Relaxed surfaces of GaHf3C2 (P63/mmc)

Miller indices refer to the conventional cell with roughly a = 3.3 Å, c = 38.4 Å. A slab's termination, or an adsorbate's site, needn't be the most stable one. Unless it was free, the lattice is the bulk crystal's, which may come from another functional.

A (10-15) slab (32 C, 16 Ga and 48 Hf atoms), relaxed in r2SCAN with the first 51 atoms held:
96
Lattice="3.2896 0 0 1.6448 40.9089 0 0 0 29.0226" pbc="T T F"
C 3.29 21.123 11.767
Ga 1.645 34.957 11.841
C 1.645 7.883 11.914
C 3.29 38.486 12.139
C 3.29 0.503 12.212
Hf 1.645 19.489 12.173
Hf 3.29 6.452 12.396
Ga 1.645 4.027 12.508
C 3.29 17.867 12.584
Hf 1.645 26.742 12.841
Hf 3.29 29.475 12.844
Hf 1.645 32.207 12.845
Hf 1.645 16.426 13.062
Ga 3.29 14.007 13.176
Hf 1.645 11.587 13.29
Hf 1.645 1.272 13.511
Hf 3.29 36.715 13.507
Hf 1.645 39.447 13.508
C 3.29 10.147 13.768
Ga 1.645 23.986 13.844
Hf 3.29 21.561 13.956
C 3.29 27.51 14.14
Hf 1.645 8.525 14.179
C 1.645 30.436 14.213
C 1.645 20.131 14.438
Ga 3.29 33.965 14.511
C 3.29 6.891 14.585
Hf 3.29 18.497 14.844
C 1.645 37.494 14.809
C 3.29 40.42 14.883
Hf 1.645 5.46 15.067
Ga 3.29 3.036 15.179
C 1.645 16.875 15.254
Hf 3.29 25.75 15.512
Hf 1.645 28.483 15.514
Hf 3.29 31.215 15.516
Hf 3.29 15.434 15.732
Ga 1.645 13.015 15.847
Hf 3.29 10.595 15.961
Hf 3.29 0.28 16.181
Hf 1.645 35.723 16.177
Hf 3.29 38.455 16.179
C 1.645 9.155 16.439
Ga 3.29 22.994 16.514
Hf 1.645 20.569 16.627
Hf 3.29 7.533 16.849
C 1.645 26.519 16.81
C 3.29 29.444 16.884
C 3.29 19.139 17.108
Ga 1.645 32.973 17.182
C 1.645 5.899 17.255
Hf 1.645 28.644 7.568
Hf 3.29 31.286 7.634
Hf 3.29 38.633 8.422
Ga 1.645 25.903 8.538
Hf 3.29 23.516 8.703
C 3.29 29.45 8.809
C 1.645 32.278 8.787
C 1.645 22.121 9.084
Ga 3.29 35.879 9.251
C 1.645 39.54 9.442
Hf 3.29 20.493 9.627
C 1.645 18.883 9.895
Hf 3.29 33.159 10.055
Hf 3.29 27.697 10.178
Hf 1.645 30.407 10.208
Hf 3.29 17.455 10.398
Ga 1.645 14.917 10.492
Hf 3.29 12.53 10.726
Hf 1.645 37.686 10.863
Hf 3.29 40.395 10.959
C 1.645 11.112 11.066
Ga 3.29 25.011 11.119
Hf 1.645 22.595 11.325
C 1.645 28.482 11.484
C 3.29 31.435 11.542
Hf 3.29 9.496 11.62
Hf 1.645 17.525 17.403
C 3.29 36.537 17.482
C 1.645 39.403 17.536
Hf 3.29 4.427 17.702
Ga 1.645 1.997 17.93
C 3.29 15.91 17.957
Hf 1.645 30.245 17.979
Hf 1.645 14.492 18.298
Ga 3.29 12.105 18.533
Hf 1.645 9.568 18.624
Hf 1.645 37.519 18.731
Hf 3.29 40.224 18.844
C 3.29 8.141 19.127
Hf 1.645 6.531 19.396
C 3.29 4.908 19.947
Hf 1.645 3.515 20.325
C 3.29 38.37 20.272
Ga 3.29 1.149 20.455
Hf 1.645 39.262 21.288

A (0001) slab (8 C, 4 Ga and 12 Hf atoms), relaxed in r2SCAN with the first 17 atoms held:
24
Lattice="3.2896 0 0 -1.6448 2.8489 0 0 0 51.1206" pbc="T T F"
Hf 0 0 12.29
C 1.645 0.95 13.68
Hf 0 1.899 14.853
Ga 0 0 17.087
Hf 0 1.899 19.321
C 1.645 0.95 20.494
Hf 0 0 21.885
C 0 1.899 23.262
Hf 1.645 0.95 24.446
Ga 0 0 26.674
Hf 0 1.899 28.903
C 1.645 0.95 30.087
Hf 0 0 31.464
C 0 1.899 32.855
Hf 1.645 0.95 34.028
Ga 0 0 36.262
Hf 1.645 0.95 38.496
Ga 0 0 7.542
Hf 1.645 0.95 9.725
C 0 1.899 10.922
C 0 1.899 39.662
Hf 0 0 41.046
C 1.645 0.95 42.45
Hf 0 1.899 43.595

A (10-18) slab (40 C, 20 Ga and 60 Hf atoms), relaxed in r2SCAN:
120
Lattice="3.2896 0 0 0 44.6101 0 0 0 26.6498" pbc="T T F"
C 1.645 4.507 7.511
C 1.645 37.939 7.595
Hf 0 33.24 8.028
Hf 0 44.361 8.02
Hf 1.645 16.968 8.152
Hf 1.645 2.579 8.323
C 0 15.53 8.307
Hf 1.645 28.14 8.338
Ga 0 19.349 8.419
C 0 26.692 8.439
Hf 1.645 36.015 8.414
Hf 0 5.272 8.494
C 0 12.236 8.543
Ga 0 30.465 8.472
Ga 0 8.221 8.561
Hf 1.645 13.869 8.57
C 0 23.371 8.592
Hf 1.645 24.997 8.647
Hf 0 38.701 8.575
Ga 0 41.56 8.574
Hf 1.645 10.765 8.746
Hf 1.645 21.886 8.804
C 1.645 0.379 9.285
C 1.645 33.794 9.339
C 0 3.291 9.771
C 0 36.712 9.861
Hf 1.645 31.86 10.47
Hf 1.645 43.071 10.45
Ga 1.645 6.858 10.591
Hf 0 15.648 10.613
Ga 1.645 18.091 10.704
Hf 0 26.705 10.718
Hf 0 1.182 10.787
C 1.645 14.113 10.786
Ga 1.645 40.206 10.766
Hf 0 12.45 10.917
C 1.645 25.191 10.872
Hf 0 34.598 10.853
C 1.645 10.778 10.964
C 1.645 21.868 11.011
Hf 0 23.544 10.978
Ga 1.645 29.055 11.067
Hf 1.645 3.904 11.16
Hf 0 9.284 11.163
Hf 0 20.39 11.205
Hf 1.645 37.326 11.257
C 0 43.647 11.837
C 0 32.43 11.863
C 1.645 1.931 12.277
C 1.645 35.349 12.359
Hf 0 41.659 12.908
Hf 0 30.485 12.992
Hf 1.645 14.156 13.062
Hf 1.645 25.235 13.133
Ga 0 5.308 13.214
C 0 12.619 13.227
Hf 1.645 10.94 13.294
Ga 0 16.483 13.325
C 0 23.709 13.284
Hf 1.645 33.198 13.348
Ga 0 38.788 13.325
Hf 1.645 44.379 13.302
C 0 9.257 13.365
C 0 20.348 13.423
Hf 1.645 22.026 13.355
Ga 0 27.658 13.436
Hf 1.645 7.732 13.516
Hf 1.645 18.811 13.588
Hf 0 2.482 13.658
Hf 0 35.918 13.741
C 1.645 42.227 14.291
C 1.645 31.035 14.373
C 0 0.537 14.786
C 0 33.93 14.813
Hf 0 12.576 15.445
Hf 1.645 40.25 15.393
Hf 0 23.683 15.486
Hf 1.645 29.062 15.49
Ga 1.645 3.912 15.583
C 1.645 11.099 15.639
Hf 0 9.422 15.671
Hf 0 20.516 15.733
C 1.645 22.189 15.686
C 1.645 7.776 15.778
Hf 0 42.979 15.796
Hf 0 6.261 15.932
Ga 1.645 14.876 15.945
C 1.645 18.853 15.863
Hf 0 31.785 15.863
Ga 1.645 37.37 15.884
Hf 0 17.318 16.037
Ga 1.645 26.109 16.059
Hf 1.645 1.107 16.18
Hf 1.645 34.506 16.2
C 0 40.864 16.789
C 0 29.676 16.879
C 1.645 43.783 17.311
C 1.645 32.588 17.364
Hf 1.645 11.08 17.846
Hf 1.645 22.201 17.904
Hf 1.645 7.969 18.002
C 0 9.595 18.058
Hf 1.645 19.097 18.08
C 0 20.73 18.107
Ga 0 24.745 18.089
Ga 0 36.016 18.076
Hf 0 38.876 18.075
Ga 0 2.501 18.178
C 0 6.275 18.211
Ga 0 13.618 18.231
Hf 0 27.695 18.156
Hf 1.645 41.561 18.236
Hf 1.645 4.826 18.312
C 0 17.436 18.343
Hf 1.645 30.387 18.327
Hf 1.645 15.998 18.498
Hf 0 33.216 18.63
Hf 0 44.336 18.621
C 1.645 28.459 19.139
C 1.645 39.637 19.055

A (0001) slab (8 C, 4 Ga and 12 Hf atoms), relaxed in r2SCAN with the first 17 atoms held:
24
Lattice="3.2896 0 0 -1.6448 2.8489 0 0 0 51.1148" pbc="T T F"
Hf 0 1.899 12.625
Ga 0 0 14.853
Hf 1.645 0.95 17.081
C 0 1.899 18.265
Hf 0 0 19.643
C 1.645 0.95 21.033
Hf 0 1.899 22.206
Ga 0 0 24.44
Hf 0 1.899 26.674
C 1.645 0.95 27.847
Hf 0 0 29.238
C 0 1.899 30.615
Hf 1.645 0.95 31.799
Ga 0 0 34.028
Hf 0 1.899 36.256
C 1.645 0.95 37.44
Hf 0 0 38.817
Hf 1.645 0.95 7.519
C 0 1.899 8.665
Hf 0 0 10.072
C 1.645 0.95 11.449
C 0 1.899 40.19
Hf 1.645 0.95 41.386
Ga 0 0 43.568

A (10-17) slab (40 C, 20 Ga and 60 Hf atoms), relaxed in r2SCAN with the first 47 atoms held:
120
Lattice="3.2896 0 0 1.6448 43.2241 0 0 0 28.3918" pbc="T T F"
Hf 3.29 8.025 11.837
C 1.645 14.344 11.912
C 1.645 39.069 11.926
Ga 1.645 10.44 12.023
C 1.645 6.536 12.134
C 3.29 25.036 12.121
Hf 3.29 12.855 12.209
Hf 3.29 4.876 12.341
C 1.645 3.204 12.542
C 1.645 27.929 12.555
Hf 3.29 34.248 12.63
Ga 3.29 42.529 12.655
Hf 3.29 1.726 12.843
Hf 1.645 36.959 12.969
Hf 3.29 23.119 13.264
Ga 3.29 31.395 13.287
Hf 3.29 39.671 13.309
Hf 1.645 25.831 13.605
Hf 1.645 17.84 13.73
Ga 3.29 20.26 13.919
Hf 3.29 28.542 13.944
C 3.29 16.361 14.032
C 1.645 34.86 14.019
Hf 1.645 14.689 14.233
Hf 1.645 6.71 14.365
C 3.29 13.029 14.44
C 3.29 37.754 14.453
Ga 3.29 9.126 14.551
C 1.645 23.721 14.648
C 3.29 5.222 14.661
Hf 1.645 11.541 14.736
Hf 1.645 3.562 14.868
C 3.29 1.89 15.069
C 3.29 26.615 15.083
Hf 1.645 32.934 15.157
Ga 1.645 41.215 15.182
Hf 1.645 0.411 15.371
Hf 3.29 35.644 15.497
Hf 1.645 21.804 15.792
Ga 1.645 30.08 15.814
Hf 1.645 38.357 15.837
Hf 3.29 24.517 16.132
Hf 3.29 16.526 16.258
Ga 1.645 18.946 16.446
Hf 1.645 27.227 16.471
C 3.29 33.546 16.546
C 1.645 15.047 16.559
C 1.645 30.249 7.603
Hf 3.29 36.606 7.747
Hf 3.29 25.603 8.284
Ga 3.29 33.87 8.442
Hf 1.645 28.383 8.546
Hf 3.29 31.052 8.551
Hf 1.645 20.431 8.773
C 1.645 37.316 8.848
Ga 3.29 22.8 8.881
C 3.29 18.993 8.962
Hf 1.645 17.307 9.3
Hf 1.645 9.294 9.415
C 3.29 15.679 9.373
Ga 3.29 11.681 9.469
C 3.29 7.84 9.572
C 1.645 26.241 9.564
C 3.29 40.246 9.602
Hf 1.645 14.21 9.698
Hf 1.645 6.177 9.917
C 3.29 4.543 10.001
C 3.29 29.166 9.963
Hf 1.645 35.553 10.192
Ga 3.29 0.598 10.3
Hf 1.645 3.086 10.314
Hf 3.29 38.3 10.407
Ga 1.645 32.695 10.59
Hf 1.645 40.981 10.609
Hf 1.645 24.379 10.761
Hf 3.29 27.116 11.058
Hf 3.29 19.167 11.241
Hf 1.645 29.843 11.339
Ga 1.645 21.573 11.408
C 1.645 17.658 11.495
C 3.29 36.17 11.538
Hf 3.29 16.011 11.733
Hf 3.29 13.37 16.735
Hf 3.29 5.367 16.891
C 1.645 11.714 16.972
C 1.645 36.464 16.962
C 1.645 3.905 17.2
Ga 1.645 7.736 17.174
Hf 3.29 10.191 17.219
C 3.29 22.446 17.19
Hf 3.29 2.232 17.374
C 1.645 0.59 17.606
C 1.645 25.346 17.637
Ga 3.29 39.9 17.679
Hf 3.29 31.645 17.808
Hf 1.645 42.306 17.856
Hf 1.645 34.399 17.995
Ga 3.29 28.815 18.293
Hf 3.29 37.095 18.363
Hf 3.29 20.526 18.54
Hf 1.645 23.197 18.62
Hf 1.645 15.161 18.78
Ga 3.29 17.671 18.794
Hf 3.29 26.014 18.893
C 3.29 13.704 19.083
Hf 1.645 12.069 19.163
C 1.645 32.362 19.168
Hf 1.645 4.035 19.409
C 3.29 10.413 19.509
C 1.645 21.307 19.507
C 3.29 35.179 19.498
Ga 3.29 6.584 19.603
C 3.29 2.566 19.734
Hf 1.645 8.975 19.708
Hf 1.645 0.934 19.803
C 1.645 42.47 20.135
Ga 1.645 38.649 20.24
Hf 3.29 41.031 20.313
Hf 3.29 33.21 20.437
Hf 1.645 35.819 20.828

A (10-16) slab (32 C, 16 Ga and 48 Hf atoms), relaxed in r2SCAN with the first 42 atoms held:
96
Lattice="3.2896 0 0 0 41.9859 0 0 0 27.0587" pbc="T T F"
C 1.645 27.449 11.447
Hf 1.645 36.676 11.401
Hf 1.645 18.409 11.576
Hf 0 39.402 11.576
C 0 30.364 11.707
Hf 1.645 0.144 11.752
C 0 16.764 11.883
Hf 1.645 10.452 12.188
Ga 0 12.874 12.228
Ga 1.645 33.867 12.228
Hf 1.645 15.296 12.268
C 0 8.984 12.574
Hf 1.645 25.605 12.704
C 0 37.37 12.75
Hf 1.645 7.34 12.88
Hf 0 28.333 12.88
C 1.645 40.285 13.01
Hf 1.645 31.059 13.056
C 0 5.683 13.182
Ga 0 1.798 13.529
Hf 0 20.364 13.487
Ga 1.645 22.791 13.529
Hf 1.645 4.225 13.572
C 1.645 18.906 13.877
C 0 26.289 14.049
Hf 0 35.516 14.003
Hf 0 17.249 14.178
Hf 1.645 38.242 14.178
C 1.645 29.204 14.309
Hf 0 40.97 14.355
C 1.645 15.604 14.485
Hf 0 9.292 14.791
Ga 1.645 11.714 14.83
Ga 0 32.707 14.83
Hf 0 14.136 14.87
C 1.645 7.825 15.176
Hf 0 24.445 15.306
C 1.645 36.21 15.352
Hf 0 6.18 15.483
Hf 1.645 27.173 15.483
C 0 39.125 15.612
Hf 0 29.899 15.658
Hf 1.645 27.831 7.559
Hf 0 30.467 7.786
Hf 0 22.632 8.356
Ga 1.645 25.028 8.365
C 1.645 21.219 8.648
C 0 28.564 8.846
Hf 0 37.662 8.948
C 1.645 31.382 9.005
Hf 0 19.559 9.09
C 1.645 17.939 9.26
Ga 1.645 13.96 9.603
Hf 0 11.572 9.689
Hf 0 16.485 9.675
Ga 0 34.926 9.701
C 1.645 10.135 9.937
C 1.645 38.404 10.031
Hf 0 26.733 10.106
Hf 1.645 29.433 10.301
Hf 0 32.177 10.324
Hf 0 8.496 10.384
C 1.645 6.87 10.567
C 0 41.368 10.746
Ga 0 23.989 10.847
Hf 1.645 21.547 10.919
Hf 0 5.432 10.962
Ga 1.645 2.971 11.102
C 0 20.044 11.261
C 1.645 4.544 15.798
Ga 0 21.618 15.957
Hf 0 3.041 16.14
Hf 1.645 19.156 16.096
Ga 1.645 0.6 16.212
C 1.645 25.207 16.313
C 0 17.719 16.491
Hf 1.645 16.092 16.675
Hf 1.645 34.397 16.735
Hf 0 37.141 16.757
C 0 28.17 17.027
Hf 1.645 39.842 16.953
C 0 14.453 17.122
Hf 1.645 8.104 17.383
Hf 1.645 13.017 17.37
Ga 1.645 31.648 17.358
Ga 0 10.628 17.456
C 0 6.65 17.799
Hf 1.645 5.029 17.969
Hf 1.645 28.912 18.111
C 0 35.192 18.054
C 1.645 38.011 18.213
C 0 3.37 18.41
Hf 1.645 1.956 18.702
Ga 0 41.546 18.694
Hf 1.645 36.107 19.273
Hf 0 38.743 19.499

A (10-15) slab (32 C, 16 Ga and 48 Hf atoms), relaxed in r2SCAN with the first 39 atoms held:
96
Lattice="3.2896 0 0 1.6448 40.9089 0 0 0 27.0176" pbc="T T F"
Hf 1.645 7.444 11.394
Ga 3.29 5.019 11.506
C 1.645 18.859 11.581
Hf 3.29 27.734 11.839
Hf 1.645 30.467 11.841
Hf 3.29 33.199 11.843
Hf 3.29 17.418 12.059
Ga 1.645 14.999 12.174
Hf 3.29 12.579 12.288
Hf 3.29 2.264 12.508
Hf 1.645 37.707 12.504
Hf 3.29 40.439 12.506
C 1.645 11.139 12.766
Ga 3.29 24.978 12.841
Hf 1.645 22.553 12.953
C 1.645 28.502 13.137
Hf 3.29 9.517 13.176
C 3.29 31.428 13.211
C 3.29 21.123 13.435
Ga 1.645 34.957 13.509
C 1.645 7.883 13.582
Hf 1.645 19.489 13.841
C 3.29 38.486 13.807
C 3.29 0.503 13.88
Hf 3.29 6.452 14.064
Ga 1.645 4.027 14.176
C 3.29 17.867 14.252
Hf 1.645 26.742 14.509
Hf 3.29 29.475 14.512
Hf 1.645 32.207 14.513
Hf 1.645 16.426 14.73
Ga 3.29 14.007 14.844
Hf 1.645 11.587 14.958
Hf 1.645 1.272 15.179
Hf 3.29 36.715 15.175
Hf 1.645 39.447 15.177
C 3.29 10.147 15.436
Ga 1.645 23.986 15.512
Hf 3.29 21.561 15.624
Hf 1.645 24.388 7.67
Ga 3.29 26.698 7.904
C 3.29 22.999 8.052
C 3.29 33.2 8.068
Hf 1.645 21.416 8.634
C 3.29 2.48 8.835
Ga 1.645 36.851 8.761
C 3.29 19.82 8.914
Hf 1.645 34.063 8.952
Hf 1.645 28.644 9.204
Hf 3.29 31.448 9.21
Hf 1.645 18.408 9.415
Ga 3.29 15.885 9.52
Hf 1.645 13.51 9.717
Hf 1.645 3.293 9.768
Hf 3.29 0.635 9.862
Hf 3.29 38.779 9.867
C 3.29 12.099 10.066
Ga 1.645 25.954 10.14
Hf 3.29 23.558 10.287
C 3.29 29.452 10.457
C 1.645 32.38 10.535
Hf 1.645 10.481 10.619
C 1.645 22.083 10.761
Ga 3.29 35.937 10.768
C 3.29 8.876 10.902
C 1.645 39.51 11.148
C 1.645 1.501 11.208
Hf 3.29 20.476 11.209
Hf 1.645 8.526 15.81
C 3.29 27.539 15.819
C 1.645 30.476 15.917
C 1.645 20.13 16.117
Ga 3.29 33.887 16.245
C 3.29 6.915 16.256
Hf 3.29 18.524 16.399
C 1.645 37.493 16.484
C 3.29 40.427 16.57
Hf 1.645 5.437 16.729
Ga 3.29 3.03 16.885
C 1.645 16.905 16.952
Hf 3.29 31.247 17.124
Hf 1.645 28.413 17.171
Hf 3.29 15.493 17.299
Hf 3.29 25.745 17.255
Ga 1.645 13.116 17.502
Hf 3.29 10.592 17.604
Hf 3.29 0.308 17.823
Hf 3.29 38.356 17.829
Hf 1.645 35.681 17.93
C 1.645 9.178 18.104
C 1.645 26.568 18.182
Hf 3.29 7.58 18.383
C 3.29 36.523 18.856
C 1.645 5.996 18.964
Ga 1.645 2.286 19.1
Hf 3.29 4.606 19.343

A (10-14) slab (32 C, 16 Ga and 48 Hf atoms), relaxed in r2SCAN:
96
Lattice="3.2896 0 0 0 40.0062 0 0 0 28.7775" pbc="T T F"
C 1.645 33.139 7.816
Hf 0 24.202 7.963
Ga 1.645 26.515 8.026
C 1.645 22.852 8.453
Hf 0 34.02 8.694
Hf 1.645 31.369 8.963
Hf 0 21.309 9.12
Hf 0 28.541 9.187
C 1.645 19.731 9.482
Hf 0 18.349 10.064
C 0 32.328 10.234
Ga 1.645 15.85 10.314
Ga 0 25.918 10.29
C 1.645 29.403 10.391
Ga 1.645 35.931 10.393
C 1.645 2.375 10.472
Hf 0 13.49 10.595
Hf 1.645 23.553 10.656
C 1.645 12.158 11.12
C 0 22.101 11.199
Hf 0 3.264 11.339
Hf 1.645 33.205 11.482
Hf 1.645 0.601 11.606
Hf 1.645 20.515 11.734
Hf 0 30.489 11.686
Hf 0 10.61 11.775
Hf 0 37.773 11.841
Hf 1.645 27.741 11.909
C 1.645 9.022 12.134
C 0 18.921 12.199
Hf 0 7.639 12.697
Ga 0 15.214 12.787
Hf 1.645 17.527 12.762
C 0 1.565 12.885
Ga 0 35.154 12.921
Ga 1.645 5.161 13.042
C 1.645 31.572 12.981
C 1.645 38.643 13.043
C 0 28.629 13.147
Ga 1.645 25.057 13.249
Hf 1.645 12.866 13.336
Hf 0 22.663 13.364
C 0 11.392 13.849
C 1.645 21.262 13.93
Hf 1.645 2.447 14.114
Hf 0 32.48 14.202
Hf 0 39.734 14.337
Hf 1.645 9.791 14.38
Hf 0 19.666 14.398
Hf 1.645 29.729 14.441
Hf 1.645 36.983 14.575
Hf 0 27.01 14.663
C 0 8.195 14.847
C 1.645 18.065 14.929
Hf 1.645 6.794 15.413
Hf 0 16.591 15.441
Ga 0 4.4 15.528
C 1.645 0.828 15.631
Ga 0 24.296 15.736
C 0 30.82 15.735
C 0 37.892 15.796
C 1.645 27.892 15.892
Ga 1.645 34.309 15.857
Hf 0 11.93 16.016
Ga 1.645 14.243 15.99
Hf 1.645 21.818 16.08
C 1.645 10.536 16.578
C 0 20.435 16.644
Hf 0 1.716 16.868
Hf 1.645 31.69 16.937
Hf 0 8.942 17.044
Hf 1.645 18.847 17.002
Hf 1.645 38.974 17.092
Hf 0 28.856 17.172
Hf 0 36.258 17.296
Hf 1.645 26.193 17.438
C 1.645 7.356 17.578
C 0 17.299 17.658
Hf 0 5.904 18.122
Hf 1.645 15.967 18.182
C 0 27.082 18.306
C 0 0.054 18.387
Ga 0 33.532 18.385
Ga 1.645 3.539 18.488
Ga 0 13.607 18.463
C 1.645 37.135 18.544
Hf 1.645 11.108 18.714
C 0 9.726 19.296
Hf 1.645 0.916 19.591
Hf 1.645 8.148 19.657
Hf 0 38.094 19.815
Hf 1.645 35.443 20.084
C 0 6.605 20.325
Ga 0 2.942 20.752
Hf 1.645 5.255 20.815
C 0 36.324 20.962

A (10-19) slab (40 C, 20 Ga and 60 Hf atoms), relaxed in r2SCAN with the first 46 atoms held:
120
Lattice="3.2896 0 0 1.6448 46.1306 0 0 0 27.2135" pbc="T T F"
C 3.29 22.52 11.488
Ga 1.645 41.433 11.567
Hf 1.645 4.059 11.71
C 3.29 2.547 11.842
Hf 1.645 0.874 11.866
Hf 1.645 38.52 11.905
C 1.645 45.321 11.882
Hf 3.29 43.818 12.02
C 3.29 33.661 12.082
Ga 3.29 6.439 12.159
C 1.645 25.349 12.237
Hf 1.645 15.191 12.299
C 3.29 13.688 12.437
Hf 3.29 20.489 12.414
C 3.29 10.332 12.477
Hf 1.645 12.005 12.453
Hf 1.645 8.82 12.609
Ga 3.29 17.576 12.752
C 1.645 36.49 12.831
Hf 1.645 23.148 13.05
Hf 3.29 31.621 13.003
Ga 3.29 28.713 13.344
Hf 1.645 34.278 13.637
Hf 3.29 25.805 13.684
C 1.645 20.936 13.856
Ga 3.29 39.85 13.936
Hf 3.29 2.476 14.079
C 1.645 0.964 14.21
Hf 1.645 45.422 14.234
Hf 3.29 36.937 14.273
C 3.29 43.738 14.251
Hf 1.645 42.235 14.388
Ga 1.645 4.856 14.528
C 1.645 32.077 14.451
C 3.29 23.765 14.605
Hf 3.29 13.608 14.668
C 1.645 8.748 14.845
Hf 3.29 10.421 14.822
C 1.645 12.105 14.805
Hf 1.645 18.906 14.783
Hf 3.29 7.236 14.977
Ga 1.645 15.993 15.12
C 3.29 34.906 15.2
Hf 3.29 21.564 15.418
Hf 1.645 30.038 15.372
Ga 1.645 27.13 15.712
C 1.645 28.227 7.59
Hf 3.29 23.498 7.776
Hf 1.645 26.261 8.295
C 1.645 39.41 8.267
Ga 3.29 20.506 8.412
Hf 3.29 34.658 8.377
Hf 3.29 28.929 8.62
Ga 3.29 31.806 8.699
Hf 1.645 37.435 8.941
C 1.645 24.015 9.084
Hf 3.29 40.083 9.312
C 1.645 4.117 9.437
Hf 3.29 5.579 9.438
Ga 3.29 42.949 9.376
C 1.645 0.792 9.505
Hf 3.29 2.428 9.599
C 1.645 35.185 9.691
Hf 1.645 45.44 9.656
Ga 1.645 7.942 9.752
C 3.29 26.879 9.796
C 1.645 15.277 10.025
Hf 3.29 16.716 9.987
C 1.645 11.929 10.087
Hf 1.645 22.04 10.094
Hf 3.29 13.552 10.197
Ga 1.645 19.095 10.237
Hf 3.29 10.43 10.258
C 3.29 38.031 10.444
Hf 3.29 24.723 10.667
Hf 1.645 33.182 10.673
Ga 1.645 30.301 10.829
Hf 1.645 27.395 11.239
Hf 3.29 35.863 11.268
Hf 1.645 24.254 16.02
Hf 3.29 32.702 16.016
C 3.29 19.388 16.236
Ga 1.645 38.248 16.302
Hf 1.645 0.859 16.445
Hf 1.645 35.388 16.629
C 1.645 42.159 16.632
Hf 3.29 43.821 16.578
C 1.645 45.504 16.59
Hf 3.29 40.63 16.714
C 3.29 30.524 16.838
Ga 3.29 3.184 16.973
Hf 1.645 12.004 17.028
C 1.645 22.239 16.989
C 3.29 7.15 17.216
Hf 1.645 8.817 17.15
C 3.29 10.5 17.175
Hf 1.645 5.612 17.284
Ga 3.29 14.471 17.353
Hf 3.29 17.33 17.387
C 1.645 33.388 17.602
Hf 1.645 19.983 17.742
Ga 3.29 25.568 18.028
Hf 3.29 28.443 17.967
Hf 3.29 22.741 18.317
Hf 1.645 31.111 18.333
C 1.645 18.014 18.428
Ga 3.29 36.741 18.679
Hf 1.645 45.387 18.801
Hf 3.29 33.866 18.941
Hf 1.645 42.264 18.852
C 1.645 29.134 19.006
Hf 1.645 39.098 19.032
C 3.29 40.548 18.999
C 3.29 43.891 18.961
Ga 1.645 1.76 19.289
Hf 3.29 7.249 19.425
Hf 3.29 10.366 19.356
C 1.645 8.921 19.522
Hf 3.29 4.127 19.627
C 1.645 5.587 19.589

A (1 0 -1 10) slab (40 C, 20 Ga and 60 Hf atoms), relaxed in r2SCAN:
120
Lattice="3.2896 0 0 0 47.7728 0 0 0 26.819" pbc="T T F"
C 0 28.753 7.614
Hf 1.645 24.002 7.689
Hf 1.645 0.057 8.239
C 0 1.511 8.188
Ga 1.645 21.056 8.241
C 0 4.818 8.324
Hf 1.645 6.272 8.335
Hf 0 26.765 8.257
Hf 1.645 3.158 8.4
Hf 1.645 35.132 8.628
C 0 39.913 8.564
Hf 1.645 29.429 8.657
Ga 0 8.603 8.847
Ga 1.645 32.287 8.905
C 0 24.495 9.006
Hf 0 37.918 9.195
Hf 1.645 11.075 9.531
C 0 12.574 9.489
Hf 1.645 40.589 9.61
Hf 1.645 14.181 9.734
C 0 15.893 9.723
Hf 1.645 17.326 9.769
C 1.645 27.346 9.773
Ga 1.645 43.504 9.928
Ga 0 19.648 10.001
Hf 0 22.512 10.002
C 0 35.641 9.95
Hf 0 46.03 10.414
C 1.645 47.55 10.4
Hf 0 1.461 10.566
C 1.645 3.129 10.62
Hf 0 4.672 10.632
Hf 1.645 25.172 10.592
C 1.645 38.484 10.703
Hf 0 33.616 10.917
Ga 1.645 7.085 11.002
Ga 0 30.741 10.957
Hf 0 27.839 11.218
C 1.645 22.925 11.429
Hf 1.645 36.297 11.524
Hf 0 9.317 11.75
C 1.645 10.805 11.723
Hf 0 12.472 11.876
C 1.645 14.117 11.944
Ga 0 41.891 11.917
Hf 0 15.648 12.001
Hf 0 38.961 12.139
C 0 25.772 12.156
Hf 1.645 20.831 12.284
C 1.645 34.051 12.349
Ga 1.645 17.959 12.597
C 0 45.801 12.61
Hf 1.645 44.269 12.652
Hf 1.645 47.467 12.74
C 0 1.37 12.876
Hf 1.645 2.907 12.878
Hf 0 23.521 12.949
C 0 36.913 13.1
Hf 1.645 31.967 13.233
Ga 0 5.199 13.41
Ga 1.645 29.085 13.41
Hf 1.645 26.204 13.586
C 0 21.257 13.719
Hf 1.645 7.491 13.941
C 0 9.028 13.943
Hf 0 34.65 13.87
Hf 1.645 10.703 14.079
C 0 12.37 14.209
Hf 1.645 13.901 14.167
Ga 1.645 40.211 14.222
C 1.645 24.12 14.47
Hf 1.645 37.339 14.535
Hf 0 19.209 14.68
C 0 32.398 14.663
Hf 0 42.522 14.818
Ga 0 16.279 14.902
C 1.645 44.053 14.875
Hf 0 45.698 14.943
Hf 0 1.081 15.069
C 1.645 47.365 15.096
Hf 1.645 21.873 15.295
C 1.645 35.246 15.39
Hf 0 30.331 15.601
Ga 1.645 3.313 15.817
Hf 0 24.554 15.902
Ga 0 27.429 15.862
C 1.645 19.686 16.116
Hf 0 5.725 16.187
C 1.645 7.269 16.199
Hf 1.645 32.998 16.227
Hf 0 8.936 16.253
C 1.645 10.62 16.419
Hf 0 12.14 16.405
Hf 0 35.658 16.817
Ga 0 38.522 16.818
Ga 1.645 14.666 16.891
C 0 22.53 16.869
C 1.645 30.825 17.046
Hf 1.645 40.844 17.05
C 0 42.277 17.096
Hf 1.645 43.989 17.085
Hf 1.645 17.582 17.209
C 0 45.597 17.33
Hf 1.645 47.096 17.288
Hf 0 20.252 17.624
C 0 33.676 17.813
Ga 1.645 25.883 17.914
Ga 0 1.794 17.972
Hf 1.645 23.039 18.191
Hf 1.645 28.741 18.162
C 0 18.257 18.255
Hf 1.645 7.239 18.419
Hf 1.645 4.126 18.484
C 0 5.58 18.495
C 0 8.886 18.631
Hf 1.645 10.34 18.58
Hf 0 31.406 18.562
Ga 1.645 37.114 18.578
Hf 1.645 34.168 19.13
C 0 29.418 19.205
